Relaxed surfaces of Ba3MgAu5 (P-62m)

Miller indices refer to the conventional cell with roughly a = 8.4 Å, c = 4.2 Å. A slab's termination, or an adsorbate's site, needn't be the most stable one. Unless it was free, the lattice is the bulk crystal's, which may come from another functional.

A (20-21) slab with Au4Ba5 beyond the crystal's formula (Au19Ba14Mg3), relaxed in r2SCAN:
36
Lattice="8.3857 0 0 4.1929 11.2279 0 0 0 28.0953" pbc="T T F"
Ba 9.864 9.955 8.192
Ba 1.502 3.111 9.219
Au 2.906 0.039 9.548
Au 0.05 0.086 9.489
Ba 5.482 8.06 9.975
Au 7.079 5.035 10.308
Au 4.172 4.956 10.372
Ba 5.719 1.931 10.734
Au 10.997 9.703 11.199
Mg 8.372 9.908 11.403
Ba 9.83 6.491 11.862
Au 8.412 3.352 12.215
Au 2.868 3.309 12.309
Ba 1.138 0.195 12.676
Au 7.041 8.327 13.044
Au 4.165 8.201 13.097
Ba 5.704 5.176 13.4
Mg 4.177 1.833 14.048
Au 6.8 1.833 14.048
Ba 9.897 9.719 14.695
Au 8.358 6.693 14.999
Au 2.848 6.568 15.051
Ba 9.524 3.472 15.419
Au 2.868 0.358 15.787
Au 8.412 0.315 15.88
Ba 5.638 8.404 16.233
Mg 4.18 4.987 16.692
Au 6.804 5.192 16.896
Ba 5.719 1.735 17.361
Au 8.365 9.939 17.723
Au 11.272 9.86 17.788
Ba 9.675 6.834 18.121
Au 2.906 3.628 18.548
Au 8.436 3.581 18.606
Ba 1.502 0.555 18.877
Ba 5.671 4.939 19.903

A (20-21) slab with Au4Ba3 beyond the crystal's formula (Au19Ba12Mg3), relaxed in r2SCAN:
34
Lattice="8.3857 0 0 4.1929 11.2279 0 0 0 25.659" pbc="T T F"
Ba 5.624 11.158 8.065
Au 4.193 8.152 8.421
Au 6.992 8.165 8.527
Ba 5.378 4.799 8.752
Au 7.044 1.768 9.147
Au 4.176 1.689 9.189
Ba 9.883 9.793 9.432
Mg 8.452 6.514 9.925
Au 2.675 6.491 10.131
Ba 1.48 3.203 10.745
Au 8.404 0.068 11.013
Au 2.871 0.017 11.087
Ba 5.421 8.146 11.464
Au 7.088 5.042 11.686
Au 4.207 4.892 11.921
Ba 5.708 1.886 12.257
Mg 8.409 9.796 12.83
Au 11.009 9.796 12.83
Ba 9.9 6.478 13.402
Au 8.4 3.472 13.738
Au 2.895 3.322 13.973
Ba 1.228 0.218 14.195
Au 4.211 8.296 14.646
Au 7.064 8.347 14.572
Ba 5.673 5.161 14.914
Au 6.868 1.873 15.528
Mg 4.259 1.85 15.734
Ba 9.883 9.799 16.227
Au 2.851 6.596 16.512
Au 8.369 6.675 16.47
Ba 9.571 3.565 16.907
Au 2.799 0.199 17.132
Au 8.386 0.212 17.238
Ba 5.624 8.434 17.595

A (20-21) slab with Au10Ba12 beyond the crystal's formula (Au40Ba30Mg6), relaxed in r2SCAN:
76
Lattice="8.3857 0 0 0 22.4558 0 0 0 31.1976" pbc="T T F"
Ba 1.461 0.305 8.001
Ba 5.634 4.457 8.857
Au 7.124 1.69 9.228
Au 4.159 1.662 9.284
Ba 5.659 21.122 9.623
Ba 1.455 3.164 10.796
Ba 5.705 14.557 10.836
Au 0.063 22.309 10.934
Au 2.866 22.286 11.015
Au 6.807 11.452 11.318
Ba 5.346 8.181 11.543
Ba 1.32 19.223 11.53
Au 7.082 5.112 11.74
Au 4.166 5.008 11.796
Au 0.011 16.143 11.936
Au 2.886 16.206 11.892
Ba 5.713 1.917 12.295
Ba 1.45 13.09 12.255
Mg 0.019 9.856 12.702
Au 6.827 20.873 12.794
Au 2.65 9.828 12.954
Mg 4.206 21.13 12.981
Ba 1.468 6.509 13.364
Ba 5.666 17.716 13.499
Au 0.009 3.421 13.782
Au 2.877 3.368 13.848
Au 4.203 14.516 13.753
Au 7.058 14.521 13.857
Ba 1.127 0.167 14.225
Ba 5.394 11.417 14.259
Au 7.09 8.317 14.438
Au 2.864 19.556 14.619
Au 4.227 8.204 14.652
Au 8.384 19.42 14.714
Ba 5.711 5.177 14.944
Ba 1.502 16.368 15.019
Mg 4.142 1.833 15.599
Au 6.793 1.833 15.599
Au 2.602 13.061 15.599
Mg 8.382 13.061 15.599
Ba 1.502 9.754 16.179
Ba 5.711 20.945 16.254
Au 8.384 6.702 16.483
Au 4.227 17.919 16.545
Au 2.864 6.567 16.579
Au 7.09 17.805 16.759
Ba 5.394 14.705 16.939
Ba 1.127 3.5 16.972
Au 2.877 0.298 17.349
Au 7.058 11.601 17.34
Au 0.009 0.246 17.415
Au 4.203 11.606 17.445
Ba 5.666 8.406 17.698
Ba 1.468 19.614 17.833
Mg 4.206 4.993 18.217
Au 2.65 16.295 18.243
Au 6.827 5.249 18.403
Mg 0.019 16.266 18.495
Ba 5.713 1.749 18.902
Ba 1.45 13.032 18.942
Au 2.886 9.916 19.305
Au 0.011 9.98 19.261
Au 4.166 21.115 19.402
Au 7.082 21.011 19.458
Ba 1.32 6.9 19.668
Ba 5.346 17.942 19.654
Au 6.807 14.67 19.88
Au 2.866 3.836 20.183
Au 0.063 3.814 20.264
Ba 1.455 0.503 20.401
Ba 5.705 11.566 20.362
Ba 5.659 5 21.574
Au 4.159 2.005 21.914
Au 7.124 1.977 21.97
Ba 5.634 21.666 22.34
Ba 1.461 3.362 23.197

A (20-21) slab with Au2Ba3 beyond the crystal's formula (Au22Ba15Mg4), relaxed in r2SCAN:
41
Lattice="8.3857 0 0 4.1929 11.2279 0 0 0 28.4283" pbc="T T F"
Ba 5.719 11.225 8.094
Au 6.804 8.11 8.557
Ba 5.387 4.789 8.771
Au 7.072 1.734 9.107
Au 4.194 1.679 9.161
Ba 9.841 9.796 9.512
Mg 8.434 6.539 9.94
Au 2.678 6.513 10.198
Ba 1.476 3.19 10.699
Au 0.028 0.014 10.976
Au 2.886 0.009 11.1
Ba 5.416 8.117 11.508
Au 7.101 5.025 11.682
Au 4.258 4.901 11.896
Ba 5.726 1.871 12.212
Au 11.021 9.744 12.813
Mg 8.396 9.801 12.868
Ba 9.907 6.48 13.439
Au 8.376 3.403 13.725
Au 2.874 3.294 13.821
Ba 1.162 0.201 14.214
Au 7.067 8.336 14.608
Au 4.183 8.226 14.703
Ba 5.714 5.149 14.99
Mg 4.203 1.828 15.56
Au 6.828 1.885 15.615
Ba 9.919 9.758 16.217
Au 8.451 6.729 16.532
Au 2.908 6.605 16.747
Ba 9.609 3.512 16.92
Au 2.886 0.392 17.328
Au 8.413 0.388 17.452
Ba 5.669 8.439 17.73
Au 6.871 5.116 18.23
Mg 4.241 5.09 18.488
Ba 5.648 1.833 18.917
Au 11.265 9.895 19.321
Au 8.387 9.95 19.267
Ba 9.579 6.84 19.657
Au 2.611 3.52 19.871
Ba 1.526 0.404 20.335

A (20-21) slab with Au8Ba5 beyond the crystal's formula (Au23Ba14Mg3), relaxed in r2SCAN:
40
Lattice="8.3857 0 0 4.1929 11.2279 0 0 0 28.0953" pbc="T T F"
Ba 9.998 9.727 8.087
Au 2.6 6.559 8.727
Ba 1.436 3.292 9.157
Au 8.343 7.345 9.335
Au 0.078 0.137 9.49
Au 2.93 0.119 9.486
Ba 5.286 8.031 9.885
Au 7.056 5.02 10.339
Au 4.209 4.879 10.354
Ba 5.703 1.847 10.738
Mg 8.326 9.569 11.071
Au 10.994 9.806 11.266
Ba 9.922 6.412 11.957
Au 8.414 3.335 12.22
Au 2.88 3.235 12.266
Ba 1.222 0.197 12.653
Au 7.041 8.288 13.004
Au 4.164 8.226 13.113
Ba 5.667 5.146 13.454
Mg 4.196 1.833 14.048
Au 6.819 1.833 14.048
Ba 9.86 9.749 14.641
Au 8.357 6.668 14.982
Au 2.848 6.606 15.091
Ba 9.608 3.47 15.442
Au 2.88 0.432 15.829
Au 8.414 0.332 15.875
Ba 5.73 8.483 16.138
Au 6.801 5.089 16.829
Mg 4.133 5.326 17.024
Ba 5.703 1.82 17.357
Au 8.402 10.016 17.741
Au 11.249 9.875 17.756
Ba 9.479 6.864 18.211
Au 2.93 3.548 18.609
Au 8.464 3.53 18.605
Au 4.15 7.55 18.76
Ba 1.436 0.375 18.939
Au 6.793 8.336 19.369
Ba 5.806 5.168 20.009

A (20-21) slab with Ba5 beyond the crystal's formula (Au20Ba17Mg4), relaxed in r2SCAN:
41
Lattice="8.3857 0 0 4.1929 11.2279 0 0 0 30.8646" pbc="T T F"
Ba 9.818 9.928 8.197
Ba 1.593 2.907 9.209
Au 8.399 0.06 9.466
Au 7.101 11.201 9.582
Ba 5.464 8.196 9.987
Ba 5.785 1.906 10.74
Au 10.988 9.667 11.207
Mg 8.379 9.962 11.501
Ba 9.835 6.482 11.945
Au 8.424 3.401 12.144
Au 2.932 3.338 12.182
Ba 1.079 0.174 12.68
Au 7.032 8.228 12.974
Au 4.161 8.128 13.069
Ba 5.641 5.081 13.538
Mg 4.161 1.662 13.868
Au 6.808 1.86 14.014
Ba 9.91 9.697 14.743
Au 8.354 6.626 14.947
Au 2.861 6.562 15.093
Ba 9.601 3.466 15.432
Au 2.861 0.37 15.771
Au 8.354 0.306 15.918
Ba 5.717 8.463 16.122
Au 6.808 5.072 16.851
Mg 4.161 5.27 16.996
Ba 5.641 1.851 17.326
Au 8.354 10.032 17.795
Au 11.225 9.931 17.891
Ba 9.464 6.758 18.184
Au 8.424 3.531 18.721
Au 2.932 3.594 18.682
Ba 1.449 0.45 18.92
Mg 4.187 8.198 19.364
Au 6.795 8.493 19.657
Ba 5.785 5.026 20.125
Ba 9.656 9.963 20.877
Au 2.908 6.959 21.282
Au 8.399 6.872 21.399
Ba 1.593 4.025 21.655
Ba 5.625 8.232 22.668

A (20-21) slab with Au28Ba20 beyond the crystal's formula (Au38Ba26Mg2), relaxed in r2SCAN:
66
Lattice="8.3857 0 0 0 22.4558 0 0 0 28.0953" pbc="T T F"
Ba 5.546 20.823 8.539
Au 6.746 17.845 8.897
Ba 5.568 14.639 9.237
Ba 1.43 3.01 9.271
Au 8.352 0.035 9.503
Au 4.398 11.49 9.616
Au 2.837 22.422 9.602
Ba 5.417 8.003 10.043
Ba 1.224 19.265 10.029
Au 4.139 4.948 10.413
Au 7.023 4.986 10.384
Au 0.017 16.114 10.399
Au 2.854 16.234 10.44
Ba 5.669 1.776 10.789
Ba 1.641 13.028 10.783
Au 2.776 9.811 11.278
Au 6.874 20.963 11.417
Ba 1.425 6.523 11.839
Ba 5.63 17.748 11.954
Au 0.029 3.32 12.237
Au 2.855 3.252 12.294
Au 7.114 14.452 12.251
Au 4.277 14.571 12.254
Ba 1.273 0.137 12.673
Ba 5.457 11.402 12.691
Au 7.046 8.284 12.924
Au 2.834 19.495 13.036
Au 4.187 8.151 13.09
Au 0.003 19.394 13.197
Ba 5.648 5.149 13.475
Ba 1.482 16.354 13.561
Mg 4.195 1.833 14.048
Au 6.809 1.833 14.048
Mg 0.028 13.061 14.048
Au 2.655 13.061 14.048
Ba 1.482 9.769 14.535
Ba 5.648 20.973 14.62
Au 0.003 6.729 14.899
Au 4.187 17.972 15.005
Au 2.834 6.628 15.059
Au 7.046 17.839 15.172
Ba 1.273 3.529 15.422
Ba 5.457 14.72 15.405
Au 2.855 0.415 15.801
Au 4.277 11.551 15.841
Au 7.114 11.67 15.844
Au 0.029 0.347 15.859
Ba 5.63 8.374 16.141
Ba 1.425 19.6 16.257
Au 6.874 5.159 16.678
Au 2.776 16.312 16.817
Ba 5.669 1.891 17.306
Ba 1.641 13.094 17.312
Au 2.854 9.888 17.656
Au 0.017 10.008 17.696
Au 7.023 21.136 17.711
Au 4.139 21.174 17.682
Ba 1.224 6.858 18.066
Ba 5.417 18.12 18.052
Au 2.837 3.7 18.494
Au 4.398 14.632 18.48
Au 8.352 3.632 18.593
Ba 1.43 0.656 18.825
Ba 5.568 11.484 18.858
Au 6.746 8.278 19.198
Ba 5.546 5.299 19.557

A (20-21) slab with Au14Ba11 beyond the crystal's formula (Au19Ba14Mg), relaxed in r2SCAN:
34
Lattice="8.3857 0 0 4.1929 11.2279 0 0 0 28.0953" pbc="T T F"
Ba 9.692 9.754 8.499
Ba 1.444 3.085 9.257
Au 8.354 0.07 9.487
Au 2.834 0.033 9.589
Ba 5.532 8.043 10.035
Au 4.19 4.939 10.438
Au 7.074 5.008 10.389
Ba 5.693 1.828 10.796
Au 11.078 9.674 11.312
Ba 9.841 6.493 11.893
Au 8.43 3.329 12.25
Au 2.873 3.264 12.308
Ba 1.279 0.159 12.651
Au 7.069 8.282 13.023
Au 4.227 8.179 13.131
Ba 5.681 5.15 13.505
Mg 4.205 1.833 14.048
Au 6.821 1.833 14.048
Ba 9.874 9.745 14.591
Au 8.42 6.715 14.965
Au 2.876 6.613 15.072
Ba 9.664 3.508 15.445
Au 8.43 0.338 15.845
Au 2.873 0.402 15.787
Ba 5.648 8.402 16.203
Au 6.886 5.221 16.783
Ba 5.693 1.839 17.299
Au 11.267 9.887 17.707
Au 8.383 9.955 17.658
Ba 9.725 6.851 18.06
Au 2.834 3.634 18.507
Au 8.354 3.597 18.609
Ba 1.444 0.582 18.838
Ba 5.499 5.141 19.597

A (20-21) slab with Au16Ba11 beyond the crystal's formula (Au21Ba14Mg), relaxed in r2SCAN:
36
Lattice="8.3857 0 0 4.1929 11.2279 0 0 0 28.0953" pbc="T T F"
Ba 9.755 9.608 8.531
Au 2.545 6.603 8.851
Ba 1.456 3.198 9.213
Au 8.378 0.086 9.466
Au 2.846 0.012 9.551
Ba 5.42 8.036 9.987
Au 4.193 4.91 10.396
Au 7.061 4.985 10.407
Ba 5.705 1.816 10.786
Au 11.089 9.773 11.385
Ba 9.826 6.499 11.901
Au 8.469 3.32 12.238
Au 2.901 3.258 12.291
Ba 1.321 0.159 12.63
Au 7.057 8.268 12.994
Au 4.216 8.172 13.125
Ba 5.681 5.144 13.497
Mg 4.228 1.833 14.048
Au 6.851 1.833 14.048
Ba 9.874 9.751 14.598
Au 8.409 6.722 14.97
Au 2.864 6.627 15.101
Ba 1.321 3.508 15.465
Au 2.901 0.409 15.804
Au 8.469 0.347 15.857
Ba 5.634 8.395 16.195
Au 6.897 5.122 16.71
Ba 5.705 1.85 17.31
Au 11.254 9.909 17.688
Au 8.386 9.984 17.7
Ba 9.613 6.859 18.108
Au 2.846 3.655 18.544
Au 8.378 3.581 18.63
Ba 1.456 0.469 18.883
Au 6.738 8.291 19.244
Ba 5.562 5.286 19.564
